Relaxed structures: I4/mmm Ca2ZnN2(001) on Pm-3m Ca3BiN(100)

4 cells of Ca2ZnN2(001) on 2 of Ca3BiN(100), with [1-10] along [001]; the film is strained by −3.2% and −3.2% in the plane and +1.3% along its normal. The learned potential PET-MAD placed the film on the substrate, for up to three pairs of terminations. DFT then relaxed up to 6 Å on each side of the interface, with the rest of the substrate held and the rest of the film rigid, and the same atoms of each slab alone.

The interface (10 Bi, 62 Ca, 42 N and 16 Zn atoms), relaxed in r2SCAN+rVV10:
130
Lattice="0 4.8769 0 -9.7538 0 0 0 0 64" pbc="T T F"
Ca -2.958 4.874 7.185
N -2.409 2.435 7.252
Ca -0.311 2.439 7.258
Bi -9.688 4.876 9.428
Ca -2.73 2.436 9.549
Ca -7.141 2.438 9.693
Bi -4.941 4.874 9.739
Ca -0.027 2.438 11.938
Ca -7.326 0.001 12.034
Ca -2.431 0 11.995
N -7.326 2.437 11.995
Ca -4.856 2.437 12.104
N -2.426 2.437 12.053
Bi -4.877 0 14.452
Bi 0 0 14.452
Ca -7.315 2.438 14.452
Ca -2.438 2.438 14.452
Ca -7.315 0 16.89
Ca -2.438 0 16.89
N -7.315 2.438 16.89
Ca -4.877 2.438 16.89
N -2.438 2.438 16.89
Ca 0 2.438 16.89
Bi -4.877 0 19.329
Bi 0 0 19.329
Ca -7.315 2.438 19.329
Ca -2.438 2.438 19.329
Ca -7.315 0 21.767
Ca -2.438 0 21.767
N -7.315 2.438 21.767
Ca -4.877 2.438 21.767
N -2.438 2.438 21.767
Ca 0 2.438 21.767
Bi -4.877 0 24.206
Bi 0 0 24.206
Ca -7.315 2.438 24.206
Ca -2.438 2.438 24.206
Ca -2.444 0.002 26.626
Ca -9.748 2.44 26.561
N -7.312 2.441 26.61
N -2.444 2.441 26.648
Ca -7.322 0.002 26.659
Ca -4.905 2.441 26.729
Bi -0.083 0.003 28.991
Ca -2.273 2.441 28.951
Ca -7.615 2.443 29.067
Bi -4.763 0.005 29.208
N -7.206 2.445 31.294
Ca -7.566 0.007 31.364
Ca -5.077 2.446 31.369
Ca -7.555 2.448 33.578
Ca -0.25 0.012 33.659
Ca -2.519 2.45 33.714
N -7.495 0.01 33.812
Ca -4.995 0.011 33.775
N -4.962 2.45 33.789
N -2.613 0.012 34.011
N -0.2 2.45 34.04
Zn -5 2.45 35.648
Zn -7.511 0.011 35.657
Zn -2.588 0.012 35.822
Zn -0.165 2.451 35.837
N -7.472 0.012 37.486
N -5.034 2.451 37.469
N -2.599 0.013 37.637
N -0.153 2.451 37.655
Ca -5.04 0.012 37.791
Ca -0.154 0.012 37.83
Ca -7.475 2.451 37.774
Ca -2.589 2.451 37.828
Ca -7.472 0.013 40.014
Ca -2.595 0.013 40.014
Ca -5.034 2.451 40.014
Ca -0.157 2.451 40.014
N -5.033 0.012 40.251
N -0.156 0.012 40.251
N -7.472 2.451 40.251
N -2.595 2.451 40.251
Zn -5.034 0.012 42.078
Zn -0.157 0.012 42.078
Zn -7.472 2.45 42.078
Zn -2.595 2.45 42.078
N -5.033 0.013 43.906
N -0.156 0.013 43.906
N -7.471 2.451 43.906
N -2.595 2.451 43.906
Ca -7.472 0.013 44.139
Ca -2.595 0.013 44.139
Ca -5.033 2.451 44.139
Ca -0.157 2.451 44.139
Ca -5.034 0.013 46.362
Ca -0.157 0.013 46.362
Ca -7.472 2.451 46.362
Ca -2.595 2.451 46.362
N -7.472 0.012 46.599
N -2.595 0.012 46.599
N -5.033 2.451 46.599
N -0.156 2.451 46.599
Zn -7.472 0.012 48.426
Zn -2.595 0.012 48.426
Zn -5.034 2.45 48.426
Zn -0.157 2.45 48.426
N -7.471 0.013 50.254
N -2.595 0.013 50.254
N -5.033 2.451 50.254
N -0.156 2.451 50.254
Ca -5.033 0.013 50.487
Ca -0.157 0.013 50.487
Ca -7.472 2.451 50.487
Ca -2.595 2.451 50.487
Ca -7.472 0.012 52.687
Ca -2.595 0.012 52.687
Ca -5.033 2.45 52.687
Ca -0.157 2.45 52.687
N -5.033 0.01 52.91
N -0.156 0.01 52.91
N -7.471 2.449 52.91
N -2.595 2.449 52.91
Zn -5.032 0.015 54.73
Zn -0.155 0.015 54.73
Zn -7.471 2.454 54.73
Zn -2.594 2.454 54.73
N -5.032 0.017 56.556
N -0.155 0.017 56.556
N -7.47 2.456 56.556
N -2.593 2.456 56.556
Ca -7.469 0.018 56.841
Ca -2.592 0.018 56.841
Ca -5.03 2.456 56.841
Ca -0.153 2.456 56.841

The strained slab of I4/mmm Ca2ZnN2(001) alone (32 Ca, 32 N and 16 Zn atoms), relaxed in r2SCAN+rVV10:
80
Lattice="0 4.8769 0 -9.7538 0 0 0 0 38.4" pbc="T T F"
Ca -5.035 0.018 7.622
Ca -0.158 0.018 7.622
Ca -7.473 2.456 7.622
Ca -2.596 2.456 7.622
N -7.473 0.018 7.877
N -2.596 0.018 7.877
N -5.035 2.456 7.878
N -0.158 2.456 7.878
Zn -7.474 0.016 9.704
Zn -2.597 0.016 9.704
Zn -5.035 2.454 9.704
Zn -0.158 2.454 9.704
N -7.474 0.013 11.526
N -2.597 0.013 11.526
N -5.036 2.452 11.527
N -0.159 2.452 11.527
Ca -5.036 0.014 11.764
Ca -0.159 0.014 11.764
Ca -7.474 2.452 11.764
Ca -2.597 2.452 11.764
Ca -7.474 0.014 13.963
Ca -2.598 0.014 13.963
Ca -5.036 2.452 13.963
Ca -0.159 2.452 13.963
N -5.036 0.014 14.2
N -0.159 0.014 14.2
N -7.474 2.452 14.2
N -2.597 2.452 14.2
Zn -5.036 0.013 16.027
Zn -0.159 0.013 16.027
Zn -7.475 2.452 16.027
Zn -2.598 2.452 16.027
N -5.035 0.014 17.854
N -0.158 0.014 17.854
N -7.474 2.453 17.854
N -2.597 2.453 17.854
Ca -7.474 0.014 18.088
Ca -2.597 0.014 18.088
Ca -5.036 2.453 18.088
Ca -0.159 2.453 18.088
Ca -5.036 0.014 20.311
Ca -0.159 0.014 20.311
Ca -7.474 2.452 20.311
Ca -2.598 2.452 20.311
N -7.474 0.014 20.548
N -2.597 0.014 20.548
N -5.036 2.452 20.548
N -0.159 2.452 20.548
Zn -7.475 0.013 22.375
Zn -2.598 0.013 22.375
Zn -5.036 2.452 22.375
Zn -0.159 2.452 22.375
N -7.474 0.014 24.203
N -2.597 0.014 24.203
N -5.035 2.453 24.203
N -0.158 2.453 24.203
Ca -5.036 0.014 24.436
Ca -0.159 0.014 24.436
Ca -7.474 2.453 24.436
Ca -2.597 2.453 24.436
Ca -7.474 0.013 26.636
Ca -2.597 0.013 26.636
Ca -5.036 2.452 26.636
Ca -0.159 2.452 26.636
N -5.035 0.012 26.859
N -0.158 0.012 26.859
N -7.474 2.45 26.859
N -2.597 2.45 26.859
Zn -5.035 0.016 28.679
Zn -0.158 0.016 28.679
Zn -7.473 2.455 28.679
Zn -2.596 2.455 28.679
N -5.034 0.019 30.504
N -0.157 0.019 30.504
N -7.473 2.457 30.504
N -2.596 2.457 30.504
Ca -7.471 0.019 30.79
Ca -2.594 0.019 30.79
Ca -5.032 2.458 30.79
Ca -0.155 2.458 30.79

The interface (10 Bi, 62 Ca, 42 N and 16 Zn atoms), relaxed in r2SCAN+rVV10:
130
Lattice="0 4.8769 0 -9.7538 0 0 0 0 64" pbc="T T F"
Ca -2.229 2.439 6.998
Bi -0.25 4.872 6.966
Ca -7.418 0 9.097
Ca -9.584 2.435 9.137
N -2.609 2.434 9.271
Ca -2.311 4.875 9.432
N -7.249 2.434 9.471
Ca -4.941 2.437 9.615
Ca -7.392 2.436 11.793
Ca -2.379 2.436 11.799
Bi -4.867 4.875 11.805
Bi -0.002 4.875 11.838
Ca -7.315 0 14.235
Ca -2.438 0 14.235
N -7.315 2.438 14.235
Ca -4.877 2.438 14.235
N -2.438 2.438 14.235
Ca 0 2.438 14.235
Bi -4.877 0 16.673
Bi 0 0 16.673
Ca -7.315 2.438 16.673
Ca -2.438 2.438 16.673
Ca -7.315 0 19.112
Ca -2.438 0 19.112
N -7.315 2.438 19.112
Ca -4.877 2.438 19.112
N -2.438 2.438 19.112
Ca 0 2.438 19.112
Bi -4.877 0 21.55
Bi 0 0 21.55
Ca -7.315 2.438 21.55
Ca -2.438 2.438 21.55
Ca -7.315 0 23.988
Ca -2.438 0 23.988
N -7.315 2.438 23.988
Ca -4.877 2.438 23.988
N -2.438 2.438 23.988
Ca 0 2.438 23.988
Bi -9.736 0.001 26.444
Bi -4.881 0.001 26.395
Ca -7.268 2.439 26.42
Ca -2.489 2.439 26.404
N -2.366 2.44 28.703
Ca -0.044 2.44 28.685
Ca -7.184 0.002 28.802
Ca -2.519 0.001 28.982
N -7.447 2.44 28.963
Ca -4.712 2.44 29.028
Bi -4.967 0.002 31.142
Ca -7.075 2.441 31.367
N -7.262 2.443 33.734
Ca -7.185 0.005 33.845
Ca -2.448 0.005 33.82
Ca -4.707 2.444 33.767
Ca -0.027 2.444 33.867
N -2.373 2.444 34.15
N -9.667 0.005 34.211
N -4.835 0.005 34.398
Zn -7.255 2.443 35.658
Zn -9.713 0.005 36.022
Zn -2.395 2.443 35.972
Zn -4.814 0.005 36.168
N -7.268 2.443 37.487
N -2.396 2.443 37.798
N -9.704 0.004 37.859
Ca -7.271 0.004 37.968
N -4.843 0.004 37.982
Ca -9.709 2.443 38.003
Ca -4.832 2.443 38.032
Ca -2.393 0.004 38.058
Ca -9.709 0.004 40.253
Ca -4.832 0.004 40.253
Ca -7.271 2.443 40.253
Ca -2.394 2.443 40.253
N -7.271 0.004 40.489
N -2.394 0.004 40.489
N -9.709 2.443 40.489
N -4.832 2.443 40.489
Zn -7.271 0.004 42.316
Zn -2.394 0.004 42.316
Zn -9.71 2.442 42.316
Zn -4.833 2.442 42.316
N -7.27 0.005 44.144
N -2.393 0.005 44.144
N -9.709 2.443 44.144
N -4.832 2.443 44.144
Ca -9.709 0.005 44.378
Ca -4.832 0.005 44.378
Ca -7.271 2.443 44.378
Ca -2.394 2.443 44.378
Ca -7.271 0.004 46.601
Ca -2.394 0.004 46.601
Ca -9.709 2.443 46.601
Ca -4.832 2.443 46.601
N -9.709 0.004 46.838
N -4.832 0.004 46.838
N -7.271 2.443 46.838
N -2.394 2.443 46.838
Zn -9.71 0.004 48.665
Zn -4.833 0.004 48.665
Zn -7.271 2.442 48.665
Zn -2.394 2.442 48.665
N -9.709 0.005 50.492
N -4.832 0.005 50.492
N -7.27 2.443 50.492
N -2.393 2.443 50.492
Ca -7.271 0.005 50.726
Ca -2.394 0.005 50.726
Ca -9.709 2.443 50.726
Ca -4.832 2.443 50.726
Ca -9.709 0.004 52.925
Ca -4.832 0.004 52.925
Ca -7.271 2.442 52.925
Ca -2.394 2.442 52.925
N -7.27 0.002 53.149
N -2.393 0.002 53.149
N -9.709 2.441 53.149
N -4.832 2.441 53.149
Zn -7.269 0.007 54.968
Zn -2.393 0.007 54.968
Zn -9.708 2.445 54.968
Zn -4.831 2.445 54.968
N -7.269 0.009 56.794
N -2.392 0.009 56.794
N -9.707 2.448 56.794
N -4.83 2.448 56.794
Ca -9.706 0.01 57.079
Ca -4.829 0.01 57.079
Ca -7.267 2.448 57.079
Ca -2.39 2.448 57.079
